Relaxed structures from a DFT study of the bcc W(110) / 12.3 B atoms per nm² / bcc W(110) junction

They can include metastable forms and reference structures, such as a clean host or a free molecule. Learned potentials proposed many of the starting structures, and made any amorphous part.

The stack (B7W80), relaxed in r2SCAN under constraints:
87
Lattice="7.7624 0 0 2.5875 7.3185 0 0 0 35" pbc="T T F"
W 3.881 0 6.5
W 1.294 0.915 6.5
W 6.469 1.83 6.5
W 3.881 2.744 6.5
W 1.294 3.659 6.5
W 6.469 4.574 6.5
W 3.881 5.489 6.5
W 9.056 6.404 6.5
W 0 0 8.741
W 5.175 0.915 8.741
W 2.587 1.83 8.741
W 7.762 2.744 8.741
W 5.175 3.659 8.741
W 2.587 4.574 8.741
W 7.762 5.489 8.741
W 5.175 6.404 8.741
W 3.884 0.005 10.982
W 1.294 0.918 10.997
W 6.469 1.83 10.981
W 3.886 2.745 10.999
W 9.05 3.659 10.982
W 6.467 4.57 10.999
W 3.879 5.493 10.969
W 9.053 6.406 10.997
W 7.761 0.004 13.23
W 5.184 0.928 13.199
W 7.75 2.741 13.2
W 2.596 4.573 13.162
W 5.175 6.396 13.162
W 2.586 1.84 13.261
W 5.175 3.661 13.273
W 7.754 5.495 13.262
W 1.314 3.688 15.271
W 3.847 5.541 15.292
W 6.437 7.312 15.271
W 6.522 1.758 15.38
W 1.335 0.908 15.687
W 9.049 6.366 15.683
W 3.952 2.678 15.863
W 6.509 4.486 15.861
B 5.178 0.833 16.861
B 7.842 2.717 16.862
B 2.661 4.499 16.861
B 5.225 6.312 16.862
B 1.994 2.648 17.154
B 4.587 4.493 17.156
B 7.191 6.323 17.153
W 3.3 0.814 18.175
W 5.933 2.592 18.233
W 8.487 4.483 18.175
W 3.348 6.246 18.376
W 0.746 1.63 18.69
W 3.363 3.481 18.736
W 5.951 5.309 18.736
W 8.566 7.161 18.69
W 7.232 0.754 20.812
W 4.652 1.658 20.754
W 2.045 2.557 20.81
W 7.242 3.488 20.753
W 4.658 4.395 20.847
W 2.075 5.304 20.76
W 7.262 6.246 20.81
W 4.663 7.133 20.759
W 3.36 0.744 23.008
W 0.772 1.654 23.024
W 5.949 2.571 23.013
W 3.357 3.485 23.032
W 8.534 4.402 23.008
W 5.95 5.318 23.032
W 3.358 6.234 23.011
W 8.539 7.146 23.025
W 7.241 0.744 25.266
W 4.653 1.659 25.266
W 2.066 2.574 25.266
W 7.241 3.489 25.266
W 4.653 4.403 25.266
W 2.066 5.318 25.266
W 7.241 6.233 25.266
W 4.653 7.148 25.266
W 3.359 0.744 27.507
W 0.772 1.659 27.507
W 5.947 2.574 27.507
W 3.359 3.489 27.507
W 8.534 4.403 27.507
W 5.947 5.318 27.507
W 3.359 6.233 27.507
W 8.534 7.148 27.507

One of the parted halves (B7W46), relaxed in r2SCAN with the first 16 atoms held:
53
Lattice="7.7624 0 0 2.5875 7.3185 0 0 0 35" pbc="T T F"
W 3.795 0.055 24.653
W 1.207 0.97 24.653
W 6.382 1.885 24.653
W 3.795 2.8 24.653
W 8.97 3.715 24.653
W 6.382 4.629 24.653
W 3.795 5.544 24.653
W 8.97 6.459 24.653
W 7.676 0.055 26.894
W 5.088 0.97 26.894
W 2.501 1.885 26.894
W 7.676 2.8 26.894
W 5.088 3.715 26.894
W 2.501 4.629 26.894
W 7.676 5.544 26.894
W 5.088 6.459 26.894
B 4.085 1.879 15.049
B 4.644 3.447 15.085
B 4.742 0.392 15.284
B 0.234 0.263 15.353
B 8.067 3.533 15.465
W 2.49 0.44 15.637
W 6.323 1.9 15.6
B 0.778 1.848 15.731
W 2.471 3.255 15.696
W 6.285 4.693 15.725
W 3.75 5.487 15.681
W 8.935 6.141 15.77
B 6.822 6.643 16.436
W 7.698 0.076 17.8
W 5.066 0.933 17.802
W 5.058 3.686 17.828
W 7.665 2.831 17.853
W 2.437 1.902 18.008
W 2.519 4.665 18.007
W 5.121 6.443 17.968
W 7.71 5.485 18.078
W 6.375 1.882 20.114
W 3.804 0.054 20.183
W 1.197 0.966 20.161
W 3.804 2.79 20.16
W 8.966 3.708 20.201
W 6.364 4.605 20.183
W 3.793 5.548 20.178
W 8.982 6.487 20.176
W 7.678 0.061 22.399
W 5.089 0.973 22.403
W 2.503 1.884 22.407
W 7.673 2.798 22.402
W 5.087 3.71 22.399
W 2.499 4.628 22.411
W 7.678 5.545 22.412
W 5.094 6.462 22.41

One of the parted halves (B3W39), relaxed in r2SCAN with the first 16 atoms held:
42
Lattice="7.7624 0 0 2.5875 7.3185 0 0 0 35" pbc="T T F"
W 3.881 0 6.5
W 1.294 0.915 6.5
W 6.469 1.83 6.5
W 3.881 2.744 6.5
W 1.294 3.659 6.5
W 6.469 4.574 6.5
W 3.881 5.489 6.5
W 9.056 6.404 6.5
W 0 0 8.741
W 5.175 0.915 8.741
W 2.587 1.83 8.741
W 7.762 2.744 8.741
W 5.175 3.659 8.741
W 2.587 4.574 8.741
W 7.762 5.489 8.741
W 5.175 6.404 8.741
W 1.294 0.933 10.965
W 6.469 1.83 10.979
W 3.882 2.729 10.965
W 9.059 3.669 10.999
W 6.476 4.582 10.987
W 3.882 5.49 10.979
W 9.05 6.397 10.986
W 6.467 7.31 10.999
W 0.019 0.016 13.157
W 2.588 1.831 13.208
W 5.156 3.646 13.157
W 2.588 4.574 13.236
W 5.175 6.407 13.236
W 5.205 0.889 13.263
W 7.733 2.773 13.264
W 7.763 5.491 13.308
W 1.319 1.059 15.388
W 6.469 1.833 15.398
W 3.856 2.608 15.388
W 1.355 3.773 15.44
W 6.409 7.212 15.44
W 5.878 4.509 15.453
W 9.646 6.476 15.454
B 3.44 4.76 15.76
B 7.762 5.492 15.796
B 4.323 6.223 15.759

One of the parted halves (B4W39), relaxed in r2SCAN with the first 16 atoms held:
43
Lattice="7.7624 0 0 2.5875 7.3185 0 0 0 35" pbc="T T F"
W 3.795 0.055 24.653
W 1.207 0.97 24.653
W 6.382 1.885 24.653
W 3.795 2.8 24.653
W 8.97 3.715 24.653
W 6.382 4.629 24.653
W 3.795 5.544 24.653
W 8.97 6.459 24.653
W 7.676 0.055 26.894
W 5.088 0.97 26.894
W 2.501 1.885 26.894
W 7.676 2.8 26.894
W 5.088 3.715 26.894
W 2.501 4.629 26.894
W 7.676 5.544 26.894
W 5.088 6.459 26.894
B 8.075 4.728 16.89
B 8.555 6.283 17.144
B 4.147 5.699 17.649
W 6.411 5.766 17.83
W 2.209 4.633 17.89
W 7.715 0.087 17.99
W 5.156 0.922 18.008
W 2.466 1.92 18.035
W 7.591 2.911 17.951
W 4.899 3.606 17.982
B 4.724 7.104 18.449
W 3.863 5.565 20.091
W 8.986 6.424 20.132
W 3.788 0.044 20.166
W 1.192 1.016 20.205
W 6.359 1.867 20.169
W 3.771 2.802 20.168
W 8.973 3.733 20.202
W 6.419 4.584 20.219
W 7.666 0.038 22.39
W 5.081 0.972 22.408
W 2.489 1.881 22.427
W 7.666 2.785 22.431
W 5.08 3.707 22.416
W 2.516 4.629 22.406
W 7.683 5.549 22.414
W 5.086 6.454 22.402

One of the parted halves (B4W39), relaxed in r2SCAN with the first 16 atoms held:
43
Lattice="7.7624 0 0 2.5875 7.3185 0 0 0 35" pbc="T T F"
W 3.881 0 6.5
W 1.294 0.915 6.5
W 6.469 1.83 6.5
W 3.881 2.744 6.5
W 1.294 3.659 6.5
W 6.469 4.574 6.5
W 3.881 5.489 6.5
W 9.056 6.404 6.5
W 0 0 8.741
W 5.175 0.915 8.741
W 2.587 1.83 8.741
W 7.762 2.744 8.741
W 5.175 3.659 8.741
W 2.587 4.574 8.741
W 7.762 5.489 8.741
W 5.175 6.404 8.741
W 3.893 0.002 10.979
W 1.301 0.923 10.984
W 6.471 1.832 10.96
W 3.859 2.73 10.984
W 1.305 3.67 11.015
W 6.485 4.579 10.965
W 3.871 5.479 10.977
W 9.055 6.4 11
W 5.157 3.627 13.127
W 0.025 0.043 13.178
W 5.172 0.919 13.238
W 7.721 2.785 13.197
W 5.22 6.361 13.154
W 2.533 1.794 13.314
W 2.611 4.583 13.314
W 7.782 5.499 13.312
B 0.719 1.471 15.006
W 6.363 1.91 15.374
W 3.88 2.792 15.416
W 9.341 6.5 15.422
W 4.038 0.067 15.479
W 8.952 3.686 15.452
W 5.708 4.605 15.491
W 4.144 6.786 15.485
B 2.225 1.513 15.829
B 3.145 4.828 15.884
B 7.606 5.418 15.878

One of the parted halves (B3W39), relaxed in r2SCAN with the first 16 atoms held:
42
Lattice="7.7624 0 0 2.5875 7.3185 0 0 0 35" pbc="T T F"
W 3.795 0.055 24.653
W 1.207 0.97 24.653
W 6.382 1.885 24.653
W 3.795 2.8 24.653
W 8.97 3.715 24.653
W 6.382 4.629 24.653
W 3.795 5.544 24.653
W 8.97 6.459 24.653
W 7.676 0.055 26.894
W 5.088 0.97 26.894
W 2.501 1.885 26.894
W 7.676 2.8 26.894
W 5.088 3.715 26.894
W 2.501 4.629 26.894
W 7.676 5.544 26.894
W 5.088 6.459 26.894
B 4.646 5.729 17.634
B 8.968 6.46 17.596
B 5.528 7.191 17.635
W 0.502 0.125 17.939
W 7.085 5.476 17.941
W 5.026 0.862 17.953
W 2.523 2.027 18.006
W 7.672 2.8 17.995
W 5.062 3.576 18.005
W 2.561 4.741 17.954
W 6.411 1.858 20.13
W 8.939 3.742 20.129
W 8.969 6.459 20.086
W 3.794 0.058 20.158
W 1.226 0.985 20.236
W 3.794 2.8 20.185
W 6.362 4.615 20.236
W 3.794 5.543 20.157
W 7.669 0.048 22.407
W 5.086 0.961 22.394
W 2.5 1.902 22.429
W 7.676 2.8 22.415
W 5.088 3.698 22.429
W 2.503 4.638 22.394
W 7.682 5.552 22.407
W 5.088 6.459 22.415

One of the parted halves (W32), relaxed in r2SCAN with the first 16 atoms held:
32
Lattice="7.7624 0 0 2.5875 7.3185 0 0 0 35" pbc="T T F"
W 3.881 0 6.5
W 1.294 0.915 6.5
W 6.469 1.83 6.5
W 3.881 2.744 6.5
W 1.294 3.659 6.5
W 6.469 4.574 6.5
W 3.881 5.489 6.5
W 9.056 6.404 6.5
W 0 0 8.741
W 5.175 0.915 8.741
W 2.587 1.83 8.741
W 7.762 2.744 8.741
W 5.175 3.659 8.741
W 2.587 4.574 8.741
W 7.762 5.489 8.741
W 5.175 6.404 8.741
W 3.881 0 10.993
W 1.294 0.915 10.993
W 6.469 1.829 10.993
W 3.881 2.744 10.993
W 1.294 3.659 10.993
W 6.469 4.574 10.993
W 3.881 5.489 10.993
W 9.056 6.403 10.993
W 0 -0.001 13.154
W 5.175 0.914 13.154
W 2.587 1.829 13.154
W 7.762 2.744 13.154
W 5.175 3.659 13.154
W 2.587 4.573 13.154
W 7.762 5.488 13.154
W 5.175 6.403 13.154

One of the parted halves (B7W46), relaxed in r2SCAN with the first 16 atoms held:
53
Lattice="7.7624 0 0 2.5875 7.3185 0 0 0 35" pbc="T T F"
W 3.795 0.055 24.653
W 1.207 0.97 24.653
W 6.382 1.885 24.653
W 3.795 2.8 24.653
W 8.97 3.715 24.653
W 6.382 4.629 24.653
W 3.795 5.544 24.653
W 8.97 6.459 24.653
W 7.676 0.055 26.894
W 5.088 0.97 26.894
W 2.501 1.885 26.894
W 7.676 2.8 26.894
W 5.088 3.715 26.894
W 2.501 4.629 26.894
W 7.676 5.544 26.894
W 5.088 6.459 26.894
B 7.981 2.94 15.398
B 4.731 3.47 15.354
B 5.483 6.772 15.354
W 2.449 3.203 15.565
W 1.078 0.857 15.692
W 6.198 1.79 15.711
W 6.48 4.736 15.726
W 3.833 5.454 15.672
W 9.143 6.346 15.765
B 7.09 6.965 15.888
B 3.266 0.925 16.012
B 8.557 4.307 16.301
B 4.165 2.268 16.409
W 7.667 2.781 17.82
W 7.698 0.027 17.91
W 5.097 0.911 17.945
W 5.08 3.734 17.862
W 5.101 6.487 17.857
W 2.52 1.905 18.006
W 2.449 4.633 17.953
W 7.658 5.559 17.99
W 6.393 1.885 20.135
W 3.809 5.558 20.149
W 3.792 0.058 20.182
W 1.199 0.975 20.174
W 3.808 2.813 20.179
W 8.963 3.715 20.174
W 6.373 4.622 20.155
W 8.973 6.459 20.196
W 7.674 0.054 22.403
W 5.087 0.973 22.41
W 2.5 1.889 22.408
W 7.675 2.802 22.408
W 5.089 3.715 22.397
W 2.502 4.627 22.41
W 7.675 5.544 22.409
W 5.092 6.461 22.403

One of the parted halves (B7W38), relaxed in r2SCAN with the first 16 atoms held:
45
Lattice="7.7624 0 0 2.5875 7.3185 0 0 0 35" pbc="T T F"
W 3.881 0 6.5
W 1.294 0.915 6.5
W 6.469 1.83 6.5
W 3.881 2.744 6.5
W 1.294 3.659 6.5
W 6.469 4.574 6.5
W 3.881 5.489 6.5
W 9.056 6.404 6.5
W 0 0 8.741
W 5.175 0.915 8.741
W 2.587 1.83 8.741
W 7.762 2.744 8.741
W 5.175 3.659 8.741
W 2.587 4.574 8.741
W 7.762 5.489 8.741
W 5.175 6.404 8.741
W 1.302 0.921 10.991
W 6.477 1.849 10.965
W 3.879 2.747 11.017
W 1.295 3.649 10.988
W 6.449 4.568 10.984
W 3.885 5.484 11.006
W 9.068 6.398 10.954
W 6.453 7.315 10.968
W 5.208 0.876 13.128
W 0.033 0.026 13.185
W 2.548 4.595 13.223
W 7.766 5.458 13.156
W 2.605 1.869 13.308
W 7.705 2.762 13.259
W 5.185 6.399 13.273
W 5.144 3.638 13.356
B 6.911 6.887 14.649
B 6.735 1.266 14.92
B 3.39 3.322 15.043
W 1.188 0.947 15.377
W 8.968 3.734 15.381
W 3.805 5.527 15.405
W 8.996 6.493 15.409
B 6.53 2.808 15.546
W 4.567 1.502 15.59
W 6.554 4.977 15.568
B 4.927 3.596 15.789
B 5.529 7.001 15.947
B 7.126 6.83 16.491

One of the parted halves (W40), relaxed in r2SCAN with the first 16 atoms held:
40
Lattice="7.7624 0 0 2.5875 7.3185 0 0 0 35" pbc="T T F"
W 3.795 0.055 24.653
W 1.207 0.97 24.653
W 6.382 1.885 24.653
W 3.795 2.8 24.653
W 8.97 3.715 24.653
W 6.382 4.629 24.653
W 3.795 5.544 24.653
W 8.97 6.459 24.653
W 7.676 0.055 26.894
W 5.088 0.97 26.894
W 2.501 1.885 26.894
W 7.676 2.8 26.894
W 5.088 3.715 26.894
W 2.501 4.629 26.894
W 7.676 5.544 26.894
W 5.088 6.459 26.894
W 7.675 0.055 18.002
W 5.088 0.97 18.002
W 2.5 1.885 18.002
W 7.675 2.8 18.001
W 5.088 3.715 18.002
W 2.5 4.629 18.002
W 7.675 5.544 18.001
W 5.088 6.459 18.002
W 3.795 0.055 20.162
W 1.207 0.97 20.162
W 6.382 1.885 20.162
W 3.794 2.8 20.162
W 8.969 3.715 20.162
W 6.382 4.63 20.162
W 3.795 5.544 20.162
W 8.969 6.459 20.162
W 7.676 0.055 22.409
W 5.088 0.97 22.409
W 2.501 1.885 22.409
W 7.676 2.8 22.409
W 5.088 3.714 22.409
W 2.501 4.63 22.409
W 7.676 5.544 22.409
W 5.088 6.459 22.409

One of the parted halves (B6W38), relaxed in r2SCAN with the first 16 atoms held:
44
Lattice="7.7624 0 0 2.5875 7.3185 0 0 0 35" pbc="T T F"
W 3.881 0 6.5
W 1.294 0.915 6.5
W 6.469 1.83 6.5
W 3.881 2.744 6.5
W 1.294 3.659 6.5
W 6.469 4.574 6.5
W 3.881 5.489 6.5
W 9.056 6.404 6.5
W 0 0 8.741
W 5.175 0.915 8.741
W 2.587 1.83 8.741
W 7.762 2.744 8.741
W 5.175 3.659 8.741
W 2.587 4.574 8.741
W 7.762 5.489 8.741
W 5.175 6.404 8.741
W 1.3 0.925 10.993
W 6.479 1.843 10.966
W 3.876 2.744 11.003
W 9.053 3.659 10.988
W 6.455 4.569 10.983
W 3.895 5.487 11.012
W 9.075 6.397 10.953
W 6.455 7.313 10.965
W 5.223 0.868 13.125
W 0.04 0.015 13.195
W 2.536 4.583 13.215
W 7.746 5.501 13.174
W 2.607 1.833 13.287
W 7.71 2.776 13.266
W 5.13 3.634 13.315
W 5.206 6.403 13.262
B 6.733 1.233 14.927
B 3.404 3.307 15.009
W 1.224 0.929 15.381
W 8.986 3.716 15.369
W 3.846 5.521 15.388
W 8.982 6.466 15.429
W 4.522 1.397 15.49
B 6.5 2.815 15.474
W 6.576 5.014 15.498
B 4.941 3.538 15.748
B 5.517 6.977 16.047
B 7.125 6.796 16.495

One of the parted halves (BW40), relaxed in r2SCAN with the first 16 atoms held:
41
Lattice="7.7624 0 0 2.5875 7.3185 0 0 0 35" pbc="T T F"
W 3.795 0.055 24.653
W 1.207 0.97 24.653
W 6.382 1.885 24.653
W 3.795 2.8 24.653
W 8.97 3.715 24.653
W 6.382 4.629 24.653
W 3.795 5.544 24.653
W 8.97 6.459 24.653
W 7.676 0.055 26.894
W 5.088 0.97 26.894
W 2.501 1.885 26.894
W 7.676 2.8 26.894
W 5.088 3.715 26.894
W 2.501 4.629 26.894
W 7.676 5.544 26.894
W 5.088 6.459 26.894
B 1.207 0.97 16.76
W 7.719 2.741 17.904
W 5.045 6.518 17.904
W 7.597 -0.001 18.005
W 5.088 0.97 18.001
W 2.579 1.941 18.005
W 5.108 3.73 18.006
W 2.501 4.629 18
W 7.655 5.529 18.006
W 6.382 4.63 20.137
W 3.785 0.061 20.154
W 1.207 0.97 20.177
W 6.392 1.88 20.154
W 3.829 2.823 20.196
W 8.974 3.705 20.155
W 3.791 5.554 20.155
W 8.936 6.436 20.196
W 7.674 0.054 22.407
W 5.088 0.97 22.413
W 2.503 1.886 22.407
W 7.674 2.802 22.405
W 5.09 3.716 22.411
W 2.501 4.629 22.413
W 7.674 5.543 22.411
W 5.09 6.457 22.405
